Relaxed structures from a DFT study of MoCl5 adsorbed on bare Ir(111)

They can include metastable forms and reference structures, such as a clean host or a free molecule. Learned potentials proposed many of the starting structures, and made any amorphous part.

A slab (Cl5Ir64Mo, net moment 0.7 μB), relaxed in rev-vdW-DF2 with the first 32 atoms held:
70
Lattice="10.9141 0 0 -5.4571 9.4519 0 0 0 28.182" pbc="T T F"
Ir 0 1.575 5.033
Ir 2.729 1.575 5.033
Ir 5.457 1.575 5.033
Ir 8.186 1.575 5.033
Ir -1.364 3.938 5.033
Ir 1.364 3.938 5.033
Ir 4.092 3.938 5.033
Ir 6.821 3.938 5.033
Ir -2.729 6.302 5.033
Ir 0 6.302 5.033
Ir 2.729 6.302 5.033
Ir 5.457 6.302 5.033
Ir -4.092 8.664 5.033
Ir -1.364 8.664 5.033
Ir 1.364 8.664 5.033
Ir 4.092 8.664 5.033
Ir 1.364 0.788 7.26
Ir 4.092 0.788 7.26
Ir 6.821 0.788 7.26
Ir 9.55 0.788 7.26
Ir 0 3.15 7.26
Ir 2.729 3.15 7.26
Ir 5.457 3.15 7.26
Ir 8.186 3.15 7.26
Ir -1.364 5.514 7.26
Ir 1.364 5.514 7.26
Ir 4.092 5.514 7.26
Ir 6.821 5.514 7.26
Ir -2.729 7.877 7.26
Ir 0 7.877 7.26
Ir 2.729 7.877 7.26
Ir 5.457 7.877 7.26
Ir 8.179 0 9.445
Ir 1.364 2.364 9.434
Ir -2.725 4.724 9.443
Ir 2.73 4.727 9.442
Ir 5.465 4.715 9.442
Ir -4.079 7.087 9.442
Ir 1.361 7.095 9.445
Ir 4.095 7.087 9.438
Ir 5.456 9.45 9.442
Ir 5.449 0.005 9.506
Ir 6.821 2.342 9.501
Ir 4.104 2.352 9.452
Ir 9.532 2.351 9.466
Ir 0.002 4.747 9.466
Ir -1.347 7.099 9.501
Ir -2.713 9.449 9.452
Ir 0.017 1.581 11.625
Ir 2.681 1.602 11.611
Ir -1.371 3.942 11.629
Ir 1.367 3.92 11.625
Ir 4.083 3.968 11.619
Ir 6.823 3.972 11.631
Ir -2.757 6.283 11.631
Ir 2.762 6.3 11.62
Ir 5.463 6.298 11.629
Ir 4.111 8.636 11.62
Ir -4.124 8.659 11.619
Ir 8.229 1.573 11.701
Ir 0.024 6.265 11.702
Ir 1.41 8.638 11.659
Ir 5.437 1.616 11.771
Ir -1.41 8.661 11.77
Mo 0.395 9.223 13.864
Cl 8.103 0.982 14.023
Cl 0.473 6.669 14.022
Cl 5.133 2.066 14.112
Cl -1.95 8.699 14.111
Cl 0.806 8.985 16.142

A slab (Cl5Ir64Mo, net moment 0.9 μB), relaxed in vdW-DF2 with the first 32 atoms held:
70
Lattice="11.2731 0 0 -5.6365 9.7628 0 0 0 29.1088" pbc="T T F"
Ir 0 1.627 5.198
Ir 2.818 1.627 5.198
Ir 5.637 1.627 5.198
Ir 8.455 1.627 5.198
Ir -1.409 4.068 5.198
Ir 1.409 4.068 5.198
Ir 4.227 4.068 5.198
Ir 7.045 4.068 5.198
Ir -2.818 6.509 5.198
Ir 0 6.509 5.198
Ir 2.818 6.509 5.198
Ir 5.637 6.509 5.198
Ir -4.227 8.949 5.198
Ir -1.409 8.949 5.198
Ir 1.409 8.949 5.198
Ir 4.227 8.949 5.198
Ir 1.409 0.814 7.499
Ir 4.227 0.814 7.499
Ir 7.045 0.814 7.499
Ir 9.864 0.814 7.499
Ir 0 3.254 7.499
Ir 2.818 3.254 7.499
Ir 5.637 3.254 7.499
Ir 8.455 3.254 7.499
Ir -1.409 5.695 7.499
Ir 1.409 5.695 7.499
Ir 4.227 5.695 7.499
Ir 7.045 5.695 7.499
Ir -2.818 8.136 7.499
Ir 0 8.136 7.499
Ir 2.818 8.136 7.499
Ir 5.637 8.136 7.499
Ir 1.405 2.443 9.734
Ir -2.816 4.88 9.746
Ir 2.816 4.887 9.744
Ir 5.643 4.869 9.742
Ir -4.213 7.323 9.742
Ir 4.225 7.324 9.74
Ir 5.631 9.762 9.744
Ir 5.624 0.007 9.833
Ir 4.24 2.428 9.759
Ir 7.043 2.415 9.817
Ir 9.837 2.426 9.776
Ir -0.001 4.912 9.776
Ir -1.388 7.338 9.817
Ir 1.401 7.338 9.755
Ir -2.801 9.758 9.759
Ir 2.801 9.762 9.755
Ir 0.024 1.637 11.997
Ir 2.763 1.659 11.986
Ir 1.412 4.042 11.997
Ir -1.416 4.072 12.005
Ir 4.213 4.104 11.991
Ir 7.047 4.112 12.006
Ir -2.855 6.486 12.006
Ir 2.86 6.512 11.993
Ir 5.643 6.505 12.007
Ir -4.267 8.944 11.991
Ir 4.245 8.912 11.993
Ir 8.514 1.626 12.092
Ir 0.031 6.458 12.092
Ir 1.449 8.926 12.069
Ir 5.608 1.681 12.166
Ir -1.47 8.947 12.165
Mo 0.44 9.509 14.354
Cl 8.435 1.02 14.499
Cl 0.516 6.83 14.499
Cl 5.351 2.1 14.62
Cl -1.961 8.96 14.62
Cl 0.886 9.251 16.667
